Relaxed structures from a DFT study of N2O adsorbed on amorphous InGaZnO4 with 6.9 OH per nm²

They can include metastable forms and reference structures, such as a clean host or a free molecule. Learned potentials proposed many of the starting structures, and made any amorphous part.

A slab (Ga12H14In12N2O56Zn12), relaxed in r2SCAN+rVV10 with the first 49 atoms held:
108
Lattice="10.829 0 0 0.3179 10.7511 0 0 0 29" pbc="T T F"
H 6.159 1.301 5.038
H 9.985 6.903 5
O 6.706 1.677 5.732
H 1.831 8.44 5.737
O 10.09 6.826 5.95
H 6.772 5.285 6.134
O 8.868 9.608 6.05
O 2.513 8.651 6.381
H 3.297 10.146 6.561
Zn 3.717 7.121 6.902
Zn 6.086 3.032 7.03
O 6.423 4.947 6.963
O 2.601 5.678 7.016
In 7.698 0.346 7.124
Zn 0.766 6.134 7.088
Ga 9.493 8.29 7.071
O 3.888 10.652 7.162
O 5.386 7.717 7.442
O 4.489 2.702 8.114
O 0.259 7.92 8.051
O 1.716 3.176 8.243
Zn 1.709 9.127 8.236
Ga 4.83 9.322 8.173
O 7.258 2.042 8.269
In 2.622 1.39 8.402
H 9.552 5.044 8.396
O 10.501 5.272 8.447
O 8.415 7.617 8.45
O 6.345 10.305 8.376
In 3.377 4.463 8.578
In 6.727 6.307 8.645
O 9.246 10.389 8.787
O 0.994 0.127 8.881
O 3.435 8.629 9.243
In 5.629 1.426 9.6
O 8.09 4.944 9.619
O 4.987 5.459 9.582
Ga 10.218 0.599 9.681
O 9.913 2.411 9.734
Zn 8.079 2.971 9.749
In 10.23 7.105 9.838
In 7.68 9.351 9.783
In 0.573 3.853 9.89
O 3.678 0.929 10.12
O 2.184 5.177 10.183
Zn 4.381 7.154 10.381
O 6.287 7.765 10.385
O 6.467 2.804 10.964
Zn 2.419 8.977 10.968
O 0.567 8.501 10.882
O 6.594 0.081 10.972
O 1.539 2.355 11.108
O 10.396 5.532 11.211
Zn 5.675 4.579 11.289
Ga 8.676 4.97 11.444
O 8.771 8.32 11.436
O 9.961 0.341 11.52
Ga 2.894 1.192 11.861
O 3.3 7.318 11.903
Ga 7.123 7.547 12.084
Ga 10.28 9.335 12.08
O 8.893 3.281 12.197
O 7.179 5.718 12.211
In 2.304 5.431 12.276
O 3.045 10.108 12.325
In 10.752 2.177 12.432
In 6.543 1.272 12.594
O 4.258 4.607 12.653
O 4.453 1.651 12.867
Zn 4.1 8.613 13.146
O 6.003 8.5 13.176
O 1.633 1.341 13.447
O 0.972 4.07 13.515
Ga 4.722 3.241 13.755
O 1.316 6.604 13.82
O 10.809 9.627 13.824
O 6.593 2.948 14.03
Ga 8.406 3.349 14.016
O 7.419 0.06 14.081
Zn 1.895 10.299 14.179
H 1.858 7.283 14.276
O 9.757 2.112 14.436
O 8.37 7.931 14.425
O 9.125 4.959 14.465
Ga 7.024 9.19 14.556
Zn 9.232 0.314 14.73
Ga 0.202 5.36 14.728
O 2.912 8.688 14.729
In 1.473 2.564 15.086
O 3.598 3.138 15.25
Zn 10.276 8.417 15.225
Ga 8.468 6.385 15.446
H 3.38 8.753 15.569
O 10.278 6.674 15.933
O 1.405 0.674 16.008
H 3.82 3.707 15.995
O 6.068 9.044 16.096
O 0.915 4.274 16.179
O 9.952 10.036 16.347
H 0.631 0.42 16.529
O 7.063 6.04 16.497
H 6.557 6.853 16.627
H 5.936 9.88 16.55
O 7.974 3.211 16.732
H 0.397 4.306 16.989
H 9.295 9.955 17.043
N 6.843 3.3 17.062
N 5.771 3.372 17.384

A slab (Ga12H14In12N2O56Zn12), relaxed in r2SCAN+rVV10 with the first 49 atoms held:
108
Lattice="10.829 0 0 0.3179 10.7511 0 0 0 29" pbc="T T F"
H 6.159 1.301 5.038
H 9.985 6.903 5
O 6.706 1.677 5.732
H 1.831 8.44 5.737
O 10.09 6.826 5.95
H 6.772 5.285 6.134
O 8.868 9.608 6.05
O 2.513 8.651 6.381
H 3.297 10.146 6.561
Zn 3.717 7.121 6.902
Zn 6.086 3.032 7.03
O 6.423 4.947 6.963
O 2.601 5.678 7.016
In 7.698 0.346 7.124
Zn 0.766 6.134 7.088
Ga 9.493 8.29 7.071
O 3.888 10.652 7.162
O 5.386 7.717 7.442
O 4.489 2.702 8.114
O 0.259 7.92 8.051
O 1.716 3.176 8.243
Zn 1.709 9.127 8.236
Ga 4.83 9.322 8.173
O 7.258 2.042 8.269
In 2.622 1.39 8.402
H 9.552 5.044 8.396
O 10.501 5.272 8.447
O 8.415 7.617 8.45
O 6.345 10.305 8.376
In 3.377 4.463 8.578
In 6.727 6.307 8.645
O 9.246 10.389 8.787
O 0.994 0.127 8.881
O 3.435 8.629 9.243
In 5.629 1.426 9.6
O 8.09 4.944 9.619
O 4.987 5.459 9.582
Ga 10.218 0.599 9.681
O 9.913 2.411 9.734
Zn 8.079 2.971 9.749
In 10.23 7.105 9.838
In 7.68 9.351 9.783
In 0.573 3.853 9.89
O 3.678 0.929 10.12
O 2.184 5.177 10.183
Zn 4.381 7.154 10.381
O 6.287 7.765 10.385
O 6.467 2.804 10.964
Zn 2.419 8.977 10.968
O 0.568 8.501 10.882
O 6.592 0.08 10.972
O 1.539 2.356 11.11
O 10.396 5.533 11.211
Zn 5.675 4.579 11.289
Ga 8.676 4.972 11.442
O 8.771 8.321 11.435
O 9.962 0.342 11.52
Ga 2.894 1.192 11.861
O 3.298 7.317 11.903
Ga 7.125 7.547 12.086
Ga 10.28 9.336 12.08
O 8.897 3.286 12.197
O 7.18 5.718 12.212
In 2.302 5.431 12.277
O 3.044 10.108 12.326
In 10.753 2.176 12.434
In 6.542 1.269 12.594
O 4.257 4.607 12.653
O 4.452 1.651 12.869
Zn 4.098 8.613 13.146
O 6.001 8.5 13.176
O 1.636 1.343 13.45
O 0.967 4.07 13.519
Ga 4.723 3.241 13.755
O 1.317 6.599 13.826
O 10.811 9.629 13.823
O 6.593 2.946 14.029
Ga 8.405 3.346 14.011
O 7.419 0.057 14.078
Zn 1.895 10.301 14.179
H 1.857 7.28 14.28
O 9.754 2.108 14.431
O 8.372 7.926 14.409
O 9.117 4.949 14.491
Ga 7.027 9.186 14.553
Zn 9.23 0.313 14.733
Ga 0.199 5.357 14.735
O 2.91 8.689 14.73
In 1.479 2.566 15.089
Zn 10.278 8.415 15.219
O 3.604 3.145 15.254
Ga 8.465 6.391 15.451
H 3.376 8.752 15.57
O 10.277 6.677 15.933
O 1.407 0.676 16.008
H 3.818 3.743 15.978
O 6.084 9.036 16.1
O 0.913 4.271 16.186
O 9.949 10.031 16.345
H 0.634 0.424 16.532
O 7.059 6.084 16.512
H 6.567 6.908 16.632
H 5.957 9.869 16.561
N 7.883 3.196 16.9
H 0.376 4.283 16.984
H 9.293 9.951 17.042
N 6.804 3.385 17.159
O 5.677 3.564 17.437

A slab (Ga12H14In12N2O56Zn12), relaxed in r2SCAN+rVV10 with the first 49 atoms held:
108
Lattice="10.829 0 0 0.3179 10.7511 0 0 0 29" pbc="T T F"
H 6.159 1.301 5.038
H 9.985 6.903 5
O 6.706 1.677 5.732
H 1.831 8.44 5.737
O 10.09 6.826 5.95
H 6.772 5.285 6.134
O 8.868 9.608 6.05
O 2.513 8.651 6.381
H 3.297 10.146 6.561
Zn 3.717 7.121 6.902
Zn 6.086 3.032 7.03
O 6.423 4.947 6.963
O 2.601 5.678 7.016
In 7.698 0.346 7.124
Zn 0.766 6.134 7.088
Ga 9.493 8.29 7.071
O 3.888 10.652 7.162
O 5.386 7.717 7.442
O 4.489 2.702 8.114
O 0.259 7.92 8.051
O 1.716 3.176 8.243
Zn 1.709 9.127 8.236
Ga 4.83 9.322 8.173
O 7.258 2.042 8.269
In 2.622 1.39 8.402
H 9.552 5.044 8.396
O 10.501 5.272 8.447
O 8.415 7.617 8.45
O 6.345 10.305 8.376
In 3.377 4.463 8.578
In 6.727 6.307 8.645
O 9.246 10.389 8.787
O 0.994 0.127 8.881
O 3.435 8.629 9.243
In 5.629 1.426 9.6
O 8.09 4.944 9.619
O 4.987 5.459 9.582
Ga 10.218 0.599 9.681
O 9.913 2.411 9.734
Zn 8.079 2.971 9.749
In 10.23 7.105 9.838
In 7.68 9.351 9.783
In 0.573 3.853 9.89
O 3.678 0.929 10.12
O 2.184 5.177 10.183
Zn 4.381 7.154 10.381
O 6.287 7.765 10.385
O 6.467 2.804 10.964
Zn 2.419 8.977 10.968
O 0.568 8.5 10.881
O 6.59 0.079 10.972
O 1.54 2.357 11.11
O 10.398 5.536 11.212
Zn 5.679 4.58 11.288
Ga 8.676 4.976 11.44
O 8.771 8.322 11.435
O 9.964 0.34 11.52
Ga 2.893 1.191 11.862
O 3.297 7.319 11.903
Ga 7.124 7.551 12.09
Ga 10.281 9.334 12.078
O 8.899 3.292 12.193
O 7.181 5.721 12.213
In 2.299 5.434 12.276
O 3.044 10.108 12.325
In 10.753 2.178 12.432
In 6.533 1.26 12.597
O 4.258 4.613 12.649
O 4.445 1.65 12.882
Zn 4.099 8.614 13.147
O 6.001 8.51 13.173
O 1.637 1.341 13.448
O 0.963 4.072 13.519
Ga 4.724 3.248 13.751
O 1.316 6.598 13.83
O 10.809 9.619 13.824
O 6.592 2.938 14.013
Ga 8.403 3.34 14.006
O 7.416 0.058 14.089
Zn 1.892 10.298 14.18
H 1.851 7.285 14.282
O 9.757 2.101 14.416
O 8.359 7.914 14.417
O 9.113 4.928 14.521
Ga 7.02 9.184 14.565
Zn 9.238 0.305 14.72
Ga 0.192 5.358 14.739
O 2.913 8.692 14.732
In 1.492 2.569 15.082
Zn 10.256 8.41 15.22
O 3.611 3.205 15.264
Ga 8.446 6.376 15.465
H 3.384 8.763 15.569
H 3.664 3.994 15.815
O 10.265 6.672 15.937
O 1.401 0.682 16.002
O 6.078 9.049 16.11
O 0.953 4.287 16.178
O 9.925 10.028 16.345
H 0.638 0.44 16.544
O 7.024 6.063 16.499
H 5.919 9.899 16.532
H 6.553 6.895 16.643
O 7.866 2.71 16.695
N 6.877 2.074 16.806
N 5.942 1.461 16.916
H 0.466 4.326 17.006
H 9.252 9.935 17.024

A slab (Ga12H14In12N2O56Zn12), relaxed in r2SCAN+rVV10 with the first 49 atoms held:
108
Lattice="10.829 0 0 0.3179 10.7511 0 0 0 29" pbc="T T F"
H 6.159 1.301 5.038
H 9.985 6.903 5
O 6.706 1.677 5.732
H 1.831 8.44 5.737
O 10.09 6.826 5.95
H 6.772 5.285 6.134
O 8.868 9.608 6.05
O 2.513 8.651 6.381
H 3.297 10.146 6.561
Zn 3.717 7.121 6.902
Zn 6.086 3.032 7.03
O 6.423 4.947 6.963
O 2.601 5.678 7.016
In 7.698 0.346 7.124
Zn 0.766 6.134 7.088
Ga 9.493 8.29 7.071
O 3.888 10.652 7.162
O 5.386 7.717 7.442
O 4.489 2.702 8.114
O 0.259 7.92 8.051
O 1.716 3.176 8.243
Zn 1.709 9.127 8.236
Ga 4.83 9.322 8.173
O 7.258 2.042 8.269
In 2.622 1.39 8.402
H 9.552 5.044 8.396
O 10.501 5.272 8.447
O 8.415 7.617 8.45
O 6.345 10.305 8.376
In 3.377 4.463 8.578
In 6.727 6.307 8.645
O 9.246 10.389 8.787
O 0.994 0.127 8.881
O 3.435 8.629 9.243
In 5.629 1.426 9.6
O 8.09 4.944 9.619
O 4.987 5.459 9.582
Ga 10.218 0.599 9.681
O 9.913 2.411 9.734
Zn 8.079 2.971 9.749
In 10.23 7.105 9.838
In 7.68 9.351 9.783
In 0.573 3.853 9.89
O 3.678 0.929 10.12
O 2.184 5.177 10.183
Zn 4.381 7.154 10.381
O 6.287 7.765 10.385
O 6.467 2.804 10.964
Zn 2.419 8.977 10.968
O 0.568 8.502 10.88
O 6.582 0.076 10.964
O 1.542 2.363 11.117
O 10.396 5.534 11.213
Zn 5.671 4.578 11.295
Ga 8.674 4.976 11.435
O 8.772 8.323 11.422
O 9.966 0.346 11.52
Ga 2.896 1.191 11.86
O 3.301 7.316 11.906
Ga 7.132 7.55 12.102
Ga 10.275 9.338 12.073
O 8.905 3.295 12.199
O 7.179 5.716 12.213
In 2.303 5.427 12.278
O 3.044 10.107 12.327
In 10.756 2.179 12.442
In 6.543 1.265 12.583
O 4.254 4.596 12.665
O 4.454 1.642 12.863
Zn 4.101 8.616 13.144
O 6.001 8.504 13.203
O 1.639 1.345 13.455
O 0.954 4.063 13.531
Ga 4.724 3.225 13.763
O 1.319 6.582 13.826
O 10.819 9.623 13.812
O 7.469 0.039 14.006
O 6.593 2.929 14.022
Ga 8.395 3.336 14.002
Zn 1.887 10.302 14.173
H 1.845 7.295 14.252
O 8.393 7.869 14.312
O 9.749 2.11 14.444
Ga 7.101 9.178 14.532
O 9.102 4.903 14.576
Zn 9.249 0.311 14.733
Ga 0.195 5.351 14.749
O 2.883 8.682 14.71
In 1.488 2.567 15.096
Zn 10.276 8.402 15.19
O 3.613 3.102 15.26
Ga 8.454 6.392 15.454
H 3.257 8.654 15.595
O 10.274 6.678 15.928
O 1.377 0.675 16.007
H 3.832 3.672 16.008
O 0.964 4.293 16.198
O 6.457 9.079 16.226
O 9.87 9.988 16.331
O 7.03 6.239 16.523
H 6.018 9.874 16.54
H 0.627 0.434 16.566
H 6.688 7.137 16.661
H 9.126 9.872 16.929
H 0.453 4.32 17.012
N 3.965 7.088 17.148
N 4.143 5.99 17.303
O 4.324 4.836 17.481

A slab (Ga12H14In12O55Zn12), relaxed in r2SCAN+rVV10 with the first 49 atoms held:
105
Lattice="10.829 0 0 0.3179 10.7511 0 0 0 29" pbc="T T F"
H 6.159 1.301 5.038
H 9.985 6.903 5
O 6.706 1.677 5.732
H 1.831 8.44 5.737
O 10.09 6.826 5.95
H 6.772 5.285 6.134
O 8.868 9.608 6.05
O 2.513 8.651 6.381
H 3.297 10.146 6.561
Zn 3.717 7.121 6.902
Zn 6.086 3.032 7.03
O 6.423 4.947 6.963
O 2.601 5.678 7.016
In 7.698 0.346 7.124
Zn 0.766 6.134 7.088
Ga 9.493 8.29 7.071
O 3.888 10.652 7.162
O 5.386 7.717 7.442
O 4.489 2.702 8.114
O 0.259 7.92 8.051
O 1.716 3.176 8.243
Zn 1.709 9.127 8.236
Ga 4.83 9.322 8.173
O 7.258 2.042 8.269
In 2.622 1.39 8.402
H 9.552 5.044 8.396
O 10.501 5.272 8.447
O 8.415 7.617 8.45
O 6.345 10.305 8.376
In 3.377 4.463 8.578
In 6.727 6.307 8.645
O 9.246 10.389 8.787
O 0.994 0.127 8.881
O 3.435 8.629 9.243
In 5.629 1.426 9.6
O 8.09 4.944 9.619
O 4.987 5.459 9.582
Ga 10.218 0.599 9.681
O 9.913 2.411 9.734
Zn 8.079 2.971 9.749
In 10.23 7.105 9.838
In 7.68 9.351 9.783
In 0.573 3.853 9.89
O 3.678 0.929 10.12
O 2.184 5.177 10.183
Zn 4.381 7.154 10.381
O 6.287 7.765 10.385
O 6.467 2.804 10.964
Zn 2.419 8.977 10.968
O 0.567 8.503 10.88
O 6.587 0.078 10.97
O 1.538 2.359 11.115
O 10.4 5.537 11.212
Zn 5.675 4.577 11.291
Ga 8.679 4.977 11.435
O 8.771 8.319 11.435
O 9.962 0.343 11.521
Ga 2.892 1.192 11.862
O 3.295 7.317 11.902
Ga 7.123 7.545 12.087
Ga 10.279 9.336 12.079
O 8.906 3.295 12.19
O 7.184 5.717 12.214
In 2.3 5.431 12.278
O 3.043 10.109 12.325
In 10.752 2.177 12.441
In 6.53 1.257 12.597
O 4.258 4.609 12.656
O 4.443 1.652 12.882
Zn 4.095 8.611 13.147
O 5.997 8.493 13.174
O 1.632 1.34 13.452
O 0.959 4.066 13.526
Ga 4.73 3.245 13.761
O 1.32 6.591 13.833
O 10.81 9.621 13.823
O 6.595 2.936 14.011
Ga 8.396 3.346 13.994
O 7.42 0.038 14.064
Zn 1.892 10.297 14.183
H 1.855 7.277 14.285
O 9.735 2.105 14.436
O 8.364 7.916 14.423
O 9.11 4.923 14.538
Ga 7.019 9.177 14.556
Zn 9.224 0.304 14.725
Ga 0.193 5.354 14.745
O 2.911 8.69 14.733
In 1.498 2.567 15.089
Zn 10.265 8.411 15.22
O 3.618 3.182 15.272
Ga 8.45 6.381 15.472
H 3.389 8.764 15.567
H 3.705 3.939 15.863
O 10.271 6.673 15.938
O 1.411 0.681 16.01
O 6.046 9.061 16.087
O 0.957 4.286 16.184
O 9.95 10.03 16.341
H 0.635 0.432 16.531
O 7.033 6.077 16.511
H 5.958 9.899 16.549
H 6.555 6.907 16.646
H 0.479 4.332 17.017
H 9.297 9.956 17.042
